Relaxed structures: P6/mmm LaCu2(10-10) on C2/m CuAl(001)

6 cells of LaCu2(10-10) on 4 of CuAl(001), with [1-21-6] along [1-30]; the film is strained by +2.5% and −4.4% in the plane and +1.5% along its normal. The learned potential PET-MAD placed the film on the substrate, for up to three pairs of terminations. DFT then relaxed up to 6 Å on each side of the interface, with the rest of the substrate held and the rest of the film rigid, and the same atoms of each slab alone.

The interface (60 Al, 108 Cu and 24 La atoms), relaxed in r2SCAN+rVV10:
192
Lattice="6.0933 5.966 0 -10.1554 5.966 0 0 0 43.2" pbc="T T F"
Cu -0.007 0.29 7.033
Al -2.038 1.685 7.027
Cu -6.1 6.256 7.033
Cu -2.038 6.256 7.033
Cu 2.024 6.256 7.033
Al -8.131 7.652 7.027
Al -4.069 7.651 7.027
Al -0.007 7.651 7.027
Al -8.13 4.882 7.172
Al -4.068 4.882 7.172
Al -0.006 4.882 7.172
Al 4.056 4.882 7.172
Cu -4.067 2.494 8.178
Cu -0.005 2.494 8.178
Cu -6.098 4.038 8.224
Cu -2.036 4.038 8.224
Cu 2.026 4.038 8.224
Cu -6.098 8.46 8.178
Cu -2.036 8.46 8.178
Cu -4.067 10.004 8.224
Al 0 0.186 9.52
Al -6.094 6.152 9.52
Al -2.031 6.152 9.52
Al 2.031 6.152 9.52
Al -2.032 2.207 9.765
Al 2.03 2.207 9.765
Al -4.064 8.173 9.765
Al -0.001 8.173 9.765
Al -4.066 4.18 10.01
Al -0.004 4.18 10.01
Al 4.058 4.18 10.01
Al -2.035 10.146 10.01
Cu -8.126 6.29 11.225
Cu -4.064 6.29 11.225
Cu -0.002 6.29 11.225
Cu 4.061 6.29 11.225
Cu -0.001 1.933 11.259
Cu -6.095 7.899 11.259
Cu -2.033 7.899 11.259
Cu 2.03 7.899 11.259
Cu -4.062 4.128 12.54
Cu 0 4.128 12.54
Cu 4.062 4.128 12.54
Al -6.093 5.571 12.514
Al -2.031 5.571 12.514
Al 2.031 5.571 12.514
Cu -2.031 10.094 12.54
Al -4.062 11.537 12.514
Al -2.031 2.684 12.566
Al 2.031 2.684 12.566
Al -4.062 8.65 12.566
Al 0 8.65 12.566
Cu -8.124 6.315 13.818
Cu -4.062 6.315 13.818
Cu 0 6.315 13.818
Cu 4.062 6.315 13.818
Cu 0 1.987 13.886
Cu -6.093 7.953 13.886
Cu -2.031 7.953 13.886
Cu 2.031 7.953 13.886
Al -4.062 4.069 15.13
Al 0 4.069 15.13
Al 4.062 4.069 15.13
Al -2.031 10.035 15.13
Al 0 0.113 15.345
Al -6.093 6.079 15.345
Al -2.031 6.079 15.345
Al 2.031 6.079 15.345
Al -2.031 2.123 15.561
Al 2.031 2.122 15.561
Al -4.062 8.088 15.561
Al 0 8.088 15.561
Cu -6.093 4.204 16.805
Cu -2.031 4.204 16.805
Cu 2.031 4.204 16.805
Cu -4.062 10.17 16.805
Cu -8.124 5.842 16.872
Cu -4.062 5.842 16.872
Cu 0 5.842 16.872
Cu 4.062 5.842 16.872
Al -0.011 3.508 18.107
Cu -4.052 8.019 18.128
Cu 0.007 8.028 18.135
Al -6.102 9.472 18.102
Al -2.02 9.474 18.129
Al -0.003 0.614 18.162
Cu -2.043 2.051 18.16
Cu 2.026 2.058 18.154
Al -4.058 3.514 18.153
Al -6.09 6.597 18.18
Al -2.024 6.576 18.172
Al 2.024 6.575 18.201
Cu -6.069 4.265 19.426
Cu -4.04 10.192 19.403
Cu -2.034 4.218 19.472
Cu 2.009 4.222 19.476
Cu 4.034 5.822 19.468
Cu -8.115 5.862 19.467
Cu -4.052 5.874 19.463
Cu -0.011 5.862 19.487
Al -4.069 8.026 20.702
Al 0.06 8.075 20.68
Al -2.146 1.925 20.751
Al -8.143 7.934 20.82
Al -6.065 9.837 20.912
Al -0.016 0.115 21.008
Al -0.006 3.881 20.965
Al -1.972 9.97 21.034
Al -1.949 6.044 21.123
Al -4.043 4.193 21.17
Al -6.101 6.014 21.165
Al 1.872 6.008 21.255
Cu -1.96 3.62 22.438
Cu 2.174 3.839 22.395
Cu -2.259 8.057 22.449
Cu 2.029 8.146 22.384
Cu -4.031 10.013 22.357
Cu -0.122 1.981 22.521
Cu 4.115 5.723 22.481
Cu -8.183 6.002 22.525
Cu -6.208 8.016 22.527
Cu -6.063 3.801 22.609
Cu -4.161 6.471 22.608
Cu -0.098 7.075 22.921
Cu 0.156 4.659 23.326
Cu -1.969 5.734 23.536
Cu -3.855 4.359 23.817
Cu -2.242 1.614 23.92
Cu 1.968 6.081 23.857
Cu 1.754 1.965 23.988
Cu -1.944 9.85 24.004
Cu -4.395 8.539 24.117
La -6.128 6.157 25.088
La -3.925 11.588 25.127
La 3.152 4.004 25.289
La 1.059 8.407 25.391
La -0.952 3.405 25.601
La -2.393 7.321 25.658
Cu 0.649 5.778 26.324
Cu 3.533 6.768 26.308
Cu -3.63 4.772 26.422
Cu 1.616 1.822 26.485
Cu -1.393 9.864 26.504
Cu -4.762 8.787 26.581
Cu -2.967 2.793 27.788
Cu 1.025 3.815 27.796
Cu 4.581 4.888 27.756
Cu -7.987 5.846 27.805
Cu -4.329 6.715 27.802
Cu -0.429 7.745 27.811
La -0.325 1.318 29.049
La -5.403 4.301 29.049
La -1.679 5.295 29.049
La 2.045 6.289 29.049
La -6.757 8.278 29.049
La -3.033 9.272 29.049
Cu -2.865 2.809 30.294
Cu 0.859 3.804 30.294
Cu 4.583 4.798 30.294
Cu -7.942 5.792 30.294
Cu -4.218 6.787 30.294
Cu -0.495 7.781 30.294
Cu 1.538 1.815 31.569
Cu -3.54 4.798 31.569
Cu 0.184 5.793 31.569
Cu 3.908 6.787 31.569
Cu -4.894 8.776 31.569
Cu -1.17 9.77 31.569
La -1.007 3.303 32.774
La 2.717 4.298 32.774
La -6.085 6.286 32.774
La -2.361 7.281 32.774
La 1.363 8.275 32.774
La -3.715 11.258 32.774
Cu 1.54 1.815 34.067
Cu -3.538 4.797 34.067
Cu 0.186 5.792 34.067
Cu 3.91 6.786 34.067
Cu -4.892 8.775 34.067
Cu -1.168 9.769 34.067
Cu -2.86 2.807 35.385
Cu 0.864 3.801 35.385
Cu 4.587 4.796 35.385
Cu -7.938 5.79 35.385
Cu -4.214 6.784 35.385
Cu -0.491 7.779 35.385
La -0.324 1.314 36.324
La -5.402 4.297 36.324
La -1.678 5.291 36.324
La 2.046 6.286 36.324
La -6.755 8.274 36.324
La -3.032 9.269 36.324

The strained slab of P6/mmm LaCu2(10-10) alone (48 Cu and 24 La atoms), relaxed in r2SCAN+rVV10:
72
Lattice="6.0933 5.966 0 -10.1554 5.966 0 0 0 26.88" pbc="T T F"
Cu -1.696 3.197 6.734
Cu 2.169 5.822 6.664
Cu 0.63 3.915 6.751
Cu 4.612 4.895 6.773
Cu -3.116 11.274 6.766
Cu -2.27 7.382 6.877
Cu -0.365 5.891 7.639
Cu -4.134 9 7.626
Cu 0.878 1.688 7.685
Cu -2.931 5.102 7.736
Cu 4.071 6.985 7.74
Cu -1.67 9.616 7.821
La -6.156 6.363 8.54
La 1.379 8.322 8.526
La 2.667 4.27 8.919
La -1.043 3.394 9.384
La -3.803 11.306 9.407
La -2.351 7.327 9.562
Cu -3.953 4.759 10.07
Cu -0.752 9.926 10.116
Cu 1.697 1.838 10.186
Cu 0.395 5.925 10.191
Cu 3.634 6.797 10.239
Cu -5.128 8.7 10.151
Cu -7.697 5.837 11.45
Cu -3.15 2.848 11.457
Cu 0.974 3.853 11.519
Cu 4.396 4.789 11.518
Cu -4.535 6.736 11.47
Cu -0.23 7.887 11.489
La -0.341 1.337 12.776
La -5.419 4.321 12.776
La -1.695 5.315 12.776
La 2.029 6.309 12.776
La -6.773 8.298 12.776
La -3.049 9.292 12.776
Cu -2.881 2.829 14.021
Cu 0.843 3.823 14.021
Cu 4.567 4.818 14.021
Cu -7.958 5.812 14.021
Cu -4.235 6.806 14.021
Cu -0.511 7.801 14.021
Cu 1.522 1.835 15.296
Cu -3.556 4.818 15.296
Cu 0.168 5.813 15.296
Cu 3.891 6.807 15.296
Cu -4.91 8.796 15.296
Cu -1.186 9.79 15.296
La -1.023 3.323 16.502
La 2.701 4.317 16.502
La -6.101 6.306 16.502
La -2.377 7.3 16.502
La 1.347 8.295 16.502
La -3.731 11.278 16.502
Cu 1.524 1.834 17.794
Cu -3.554 4.817 17.794
Cu 0.17 5.812 17.794
Cu 3.894 6.806 17.794
Cu -4.908 8.795 17.794
Cu -1.184 9.789 17.794
Cu -2.876 2.827 19.113
Cu 0.847 3.821 19.113
Cu 4.571 4.816 19.113
Cu -7.954 5.81 19.113
Cu -4.23 6.804 19.113
Cu -0.507 7.799 19.113
La -0.34 1.334 20.051
La -5.418 4.317 20.051
La -1.694 5.311 20.051
La 2.03 6.305 20.051
La -6.772 8.294 20.051
La -3.048 9.289 20.051

The interface (60 Al, 108 Cu and 24 La atoms), relaxed in r2SCAN+rVV10:
192
Lattice="6.0933 5.966 0 -10.1554 5.966 0 0 0 43.2" pbc="T T F"
Cu -4.063 2.421 6.838
Cu -0.001 2.421 6.838
Cu -6.094 8.387 6.838
Cu -2.032 8.387 6.838
Cu -6.097 4.031 6.886
Cu -2.035 4.031 6.886
Cu 2.027 4.031 6.886
Cu -4.066 9.997 6.886
Al -0.003 0.181 7.964
Al -2.033 2.011 8.037
Al 2.029 2.011 8.037
Al -6.096 6.147 7.964
Al -2.034 6.147 7.964
Al 2.028 6.147 7.964
Al -4.064 7.977 8.037
Al -0.002 7.977 8.037
Al -4.068 4.26 8.374
Al -0.006 4.26 8.374
Al 4.056 4.26 8.374
Al -2.037 10.226 8.374
Cu -0.002 1.959 9.701
Cu -8.126 6.312 9.704
Cu -4.064 6.312 9.704
Cu -0.001 6.312 9.704
Cu 4.061 6.312 9.704
Cu -6.096 7.925 9.701
Cu -2.034 7.925 9.701
Cu 2.029 7.925 9.701
Al -6.094 5.558 10.925
Al -2.031 5.558 10.925
Al 2.031 5.558 10.925
Al -4.063 11.524 10.925
Al -2.032 2.704 10.978
Al 2.03 2.704 10.978
Cu -4.065 4.131 10.967
Cu -0.003 4.131 10.967
Cu 4.059 4.131 10.967
Al -4.063 8.67 10.978
Al -0.001 8.67 10.978
Cu -2.034 10.097 10.967
Cu -8.124 6.315 12.232
Cu -4.062 6.315 12.232
Cu 0 6.315 12.232
Cu 4.062 6.315 12.232
Cu 0 1.987 12.299
Cu -6.093 7.953 12.299
Cu -2.031 7.953 12.299
Cu 2.031 7.953 12.299
Al -4.062 4.069 13.543
Al 0 4.069 13.543
Al 4.062 4.069 13.543
Al -2.031 10.035 13.543
Al 0 0.113 13.759
Al -6.093 6.079 13.759
Al -2.031 6.079 13.759
Al 2.031 6.079 13.759
Al -2.031 2.123 13.974
Al 2.031 2.122 13.974
Al -4.062 8.088 13.974
Al 0 8.088 13.974
Cu -6.093 4.204 15.218
Cu -2.031 4.204 15.218
Cu 2.031 4.204 15.218
Cu -4.062 10.17 15.218
Cu -8.124 5.842 15.286
Cu -4.062 5.842 15.286
Cu 0 5.842 15.286
Cu 4.062 5.842 15.286
Al -4.062 3.508 16.538
Al 0 3.508 16.538
Al -6.093 9.474 16.538
Al -2.031 9.474 16.538
Al 0 0.62 16.59
Cu -2.031 2.064 16.564
Cu 2.031 2.064 16.564
Al -6.093 6.586 16.59
Al -2.031 6.586 16.59
Al 2.031 6.586 16.59
Cu -4.062 8.03 16.564
Cu 0 8.03 16.564
Cu 2.023 4.241 17.849
Cu -2.036 4.264 17.832
Cu -4.049 10.212 17.839
Cu -6.089 4.23 17.869
Cu -8.111 5.883 17.91
Cu -4.066 5.857 17.907
Cu -0.012 5.853 17.903
Cu 4.055 5.875 17.932
Al -2.071 2.054 19.096
Al -4.041 7.947 19.149
Al -0.015 7.954 19.147
Al 2.027 2.015 19.188
Al -6.083 9.903 19.33
Al -4.056 4.011 19.436
Al -0.003 3.956 19.398
Al -2.028 9.971 19.399
Al -10.027 6.008 19.578
Al -6.085 6.009 19.579
Al -2.026 5.961 19.624
Al 1.828 5.974 19.64
Cu 4.016 6.05 20.629
Cu -2.03 8.044 20.786
Cu -6.094 8.071 20.825
Cu -0.089 2.099 20.87
Cu -6.096 3.735 20.869
Cu -2.034 3.735 20.93
Cu 2.078 8.058 20.904
Cu -4.074 9.732 20.88
Cu 2.14 3.778 20.971
Cu -6.148 5.896 22.076
Al -4.06 7.241 22.12
Al 0.064 7.292 22.136
Al 0.095 4.321 22.247
Cu -1.943 5.851 22.187
Cu 6.04 5.981 22.174
Al -8.222 7.477 22.248
Al -2.068 10.511 22.305
Al -4.022 4.454 22.398
Cu 2.083 5.883 22.389
Al -2.077 1.572 22.527
Al 4.096 4.43 22.587
Cu -1.93 8.141 23.225
Cu -6.072 3.613 23.337
Cu -6.13 8.05 23.319
Cu -3.983 9.354 23.328
Cu -1.971 3.758 23.605
Cu 1.909 8.091 23.655
Cu -0.064 2.216 23.758
Cu 2.089 3.664 23.834
Cu -5.603 5.794 24.438
Cu -3.046 6.378 24.384
Cu -4.012 11.369 24.468
La -0.012 5.622 25.15
La 3.707 6.292 25.545
La -8.256 7.127 25.61
La -1.35 9.295 25.811
La -3.644 4.06 25.94
La -4.992 8.415 25.91
Cu -0.656 2.877 26.452
Cu 2.269 3.799 26.623
Cu -2.469 6.722 26.84
Cu -6.012 5.765 26.941
Cu 1.177 7.669 26.893
Cu -3.783 10.875 26.864
Cu -0.406 0.946 28.029
Cu -1.505 4.719 27.992
Cu 1.894 5.712 28.076
Cu -6.9 7.832 28.141
Cu -3.101 8.793 28.149
Cu -5.526 3.728 28.185
La -2.935 2.295 29.369
La 0.788 3.289 29.369
La -8.013 5.278 29.369
La -4.289 6.272 29.369
La -0.566 7.266 29.369
La -5.643 10.249 29.369
Cu -0.397 0.803 30.614
Cu -5.475 3.786 30.614
Cu -1.751 4.781 30.614
Cu 1.973 5.775 30.614
Cu -6.829 7.764 30.614
Cu -3.105 8.758 30.614
Cu -1.072 2.793 31.889
Cu 2.651 3.787 31.889
Cu -6.15 5.776 31.889
Cu -2.426 6.77 31.889
Cu 1.297 7.764 31.889
Cu -3.78 10.747 31.889
La -3.617 4.28 33.095
La 0.107 5.275 33.095
La 3.83 6.269 33.095
La -8.695 7.263 33.095
La -4.971 8.258 33.095
La -1.248 9.252 33.095
Cu -1.07 2.792 34.387
Cu 2.654 3.786 34.387
Cu -6.148 5.775 34.387
Cu -2.424 6.769 34.387
Cu 1.3 7.763 34.387
Cu -3.778 10.746 34.387
Cu -0.393 0.801 35.705
Cu -5.47 3.784 35.705
Cu -1.747 4.779 35.705
Cu 1.977 5.773 35.705
Cu -6.824 7.762 35.705
Cu -3.101 8.756 35.705
La -2.934 2.291 36.644
La 0.79 3.285 36.644
La -8.012 5.274 36.644
La -4.288 6.268 36.644
La -0.564 7.263 36.644
La -5.642 10.246 36.644

The interface (60 Al, 108 Cu and 24 La atoms), relaxed in r2SCAN+rVV10:
192
Lattice="6.0933 5.966 0 -10.1554 5.966 0 0 0 43.2" pbc="T T F"
Al -0.003 0.045 6.949
Al -6.096 6.011 6.949
Al -2.034 6.011 6.949
Al 2.028 6.011 6.949
Al -2.037 2.29 6.959
Al 2.025 2.29 6.959
Al -4.068 8.256 6.959
Al -0.006 8.256 6.959
Al -4.069 4.137 7.314
Al -0.007 4.137 7.314
Al 4.056 4.137 7.314
Al -2.038 10.103 7.314
Cu -8.126 6.32 8.514
Cu -4.064 6.32 8.514
Cu -0.002 6.32 8.514
Cu 4.061 6.32 8.514
Cu -0.003 1.963 8.55
Cu -6.096 7.929 8.55
Cu -2.034 7.929 8.55
Cu 2.028 7.929 8.55
Al -6.095 5.584 9.824
Al -2.033 5.584 9.824
Al 2.03 5.584 9.824
Al -4.064 11.55 9.824
Al -2.033 2.708 9.86
Al 2.029 2.708 9.86
Cu -4.066 4.15 9.89
Cu -0.004 4.15 9.89
Cu 4.058 4.15 9.89
Al -4.065 8.674 9.86
Al -0.002 8.674 9.86
Cu -2.035 10.116 9.89
Cu -8.126 6.332 11.15
Cu -4.064 6.332 11.15
Cu -0.002 6.332 11.15
Cu 4.06 6.332 11.15
Cu -0.002 1.979 11.173
Cu -6.095 7.945 11.173
Cu -2.033 7.945 11.173
Cu 2.029 7.945 11.173
Al -4.062 4.069 12.421
Al 0 4.069 12.421
Al 4.062 4.069 12.421
Al -2.031 10.035 12.421
Al 0 0.113 12.636
Al -6.093 6.079 12.636
Al -2.031 6.079 12.636
Al 2.031 6.079 12.636
Al -2.031 2.123 12.852
Al 2.031 2.122 12.852
Al -4.062 8.088 12.852
Al 0 8.088 12.852
Cu -6.093 4.204 14.096
Cu -2.031 4.204 14.096
Cu 2.031 4.204 14.096
Cu -4.062 10.17 14.096
Cu -8.124 5.842 14.163
Cu -4.062 5.842 14.163
Cu 0 5.842 14.163
Cu 4.062 5.842 14.163
Cu -2.031 2.064 15.441
Cu 2.031 2.064 15.441
Al -4.062 3.508 15.415
Al 0 3.508 15.415
Cu -4.062 8.03 15.441
Cu 0 8.03 15.441
Al -6.093 9.474 15.415
Al -2.031 9.474 15.415
Al 0 0.62 15.467
Al -6.093 6.586 15.467
Al -2.031 6.586 15.467
Al 2.031 6.586 15.467
Cu -6.093 4.252 16.719
Cu -2.031 4.252 16.719
Cu 2.031 4.252 16.719
Cu -4.062 10.218 16.719
Cu -8.124 5.889 16.787
Cu -4.062 5.889 16.787
Cu 0 5.889 16.787
Cu 4.062 5.889 16.787
Al -2.002 2.011 17.98
Al 2.03 2.005 18.036
Al -0.04 7.946 18.04
Al -4.08 7.973 18.046
Al -4.067 3.955 18.164
Al 4.069 4.021 18.279
Al 0.041 4.053 18.289
Al -2.048 9.975 18.255
Al 0.01 0.036 18.463
Al -6.085 6.028 18.465
Al -2.056 6.015 18.488
Al 2.052 6.01 18.502
Cu 0.03 2.117 19.702
Cu -6.13 3.796 19.721
Cu -1.958 3.771 19.7
Cu 1.921 8.104 19.695
Cu 2.068 3.759 19.811
Cu -6.109 8.107 19.752
Cu -2.057 8.105 19.754
Cu -4.063 9.714 19.814
Al -2.146 1.484 20.793
Al -3.978 4.439 20.807
Cu -1.899 5.923 21.024
Cu 6.013 5.918 20.969
Cu -6.038 5.969 20.998
Cu 1.912 5.981 21.059
Al -8.165 7.37 21.082
Al -4.064 7.405 21.096
Al -2.002 10.452 21.123
Al 0.117 4.154 21.241
Al 4.048 4.492 21.177
Al -0.1 7.686 21.227
Cu -2.058 3.871 22.346
Cu -0.419 1.948 22.415
Cu -5.756 3.934 22.356
Cu -6.188 8.305 22.369
Cu -3.961 9.513 22.421
Cu 2.028 8.113 22.471
Cu 0.05 5.908 22.847
Cu -2.268 7.589 22.774
Cu 2.229 4.326 22.854
Cu -3.883 5.546 22.859
Cu 3.829 6.355 22.917
Cu -9.334 5.761 23.22
Cu -6.805 6.103 23.346
Cu 1.731 2.031 23.415
Cu -1.712 9.874 23.491
Cu 0.11 3.754 24.021
Cu -4.553 7.467 23.991
Cu -0.212 8.002 23.992
Cu -5.566 10.355 24.02
Cu -2.497 2.647 24.268
La -1.865 5.566 25.29
La 1.952 6.219 25.339
La -5.246 4.327 25.378
La -0.426 1.181 25.526
La -6.894 8.346 25.641
La -3.139 9.331 25.708
Cu 0.568 3.819 26.585
Cu 4.445 4.798 26.648
Cu -4.389 6.839 26.614
Cu -0.448 7.857 26.552
Cu -2.847 2.853 26.671
Cu -7.892 5.809 26.724
Cu 1.396 1.856 27.931
Cu -3.588 4.859 27.908
Cu 0.062 5.846 27.892
Cu 3.779 6.791 27.939
Cu -1.111 9.777 27.928
Cu -5.014 8.803 27.991
La -1.087 3.34 29.185
La 2.637 4.334 29.185
La -6.164 6.323 29.185
La -2.441 7.317 29.185
La 1.283 8.311 29.185
La -3.795 11.294 29.185
Cu 1.452 1.848 30.43
Cu -3.626 4.832 30.43
Cu 0.098 5.826 30.43
Cu 3.821 6.82 30.43
Cu -4.98 8.809 30.43
Cu -1.256 9.803 30.43
Cu -2.947 2.843 31.705
Cu 0.776 3.838 31.705
Cu 4.5 4.832 31.705
Cu -8.025 5.826 31.705
Cu -4.301 6.821 31.705
Cu -0.578 7.815 31.705
La -0.415 1.348 32.91
La -5.492 4.331 32.91
La -1.769 5.325 32.91
La 1.955 6.32 32.91
La -6.846 8.308 32.91
La -3.123 9.303 32.91
Cu -2.945 2.842 34.203
Cu 0.779 3.837 34.203
Cu 4.502 4.831 34.203
Cu -8.023 5.825 34.203
Cu -4.299 6.82 34.203
Cu -0.576 7.814 34.203
Cu 1.456 1.846 35.521
Cu -3.622 4.829 35.521
Cu 0.102 5.824 35.521
Cu 3.826 6.818 35.521
Cu -4.976 8.807 35.521
Cu -1.252 9.801 35.521
La -1.085 3.336 36.46
La 2.638 4.33 36.46
La -6.163 6.319 36.46
La -2.44 7.313 36.46
La 1.284 8.308 36.46
La -3.793 11.291 36.46
